Relaxed crystal structures

Cu3VSe4 (I-42m), relaxed in PBE:
{"group": "I-42m", "cell": {"a": 5.569, "c": 11.002}, "sites": [["Cu", "2a", 0, 0, 0], ["Cu", "4d", 0, 0.5, 0.25], ["V", "2b", 0, 0, 0.5], ["Se", "8i", 0.2575, 0.2575, 0.1227]]}

Cu4TiSe4 (P-42m), relaxed in PBE:
{"group": "P-42m", "cell": {"a": 5.69, "c": 5.853}, "sites": [["Ti", "1a", 0, 0, 0], ["Cu", "2e", 0.5, 0, 0], ["Cu", "1c", 0, 0, 0.5], ["Cu", "1d", 0.5, 0.5, 0], ["Se", "4n", 0.2447, 0.2447, 0.2477]]}

CuV2Se4 (Fd-3m), relaxed in PBE:
{"group": "Fd-3m", "origin": 2, "cell": {"a": 10.438}, "sites": [["Cu", "8a", 0.125, 0.125, 0.125], ["V", "16d", 0.5, 0.5, 0.5], ["Se", "32e", 0.2563, 0.2563, 0.2563]]}

VSe2 (P-3m1), relaxed in PBE:
{"group": "P-3m1", "cell": {"a": 3.344, "c": 7.042}, "sites": [["V", "1a", 0, 0, 0], ["Se", "2d", "1/3", "2/3", 0.2238]]}
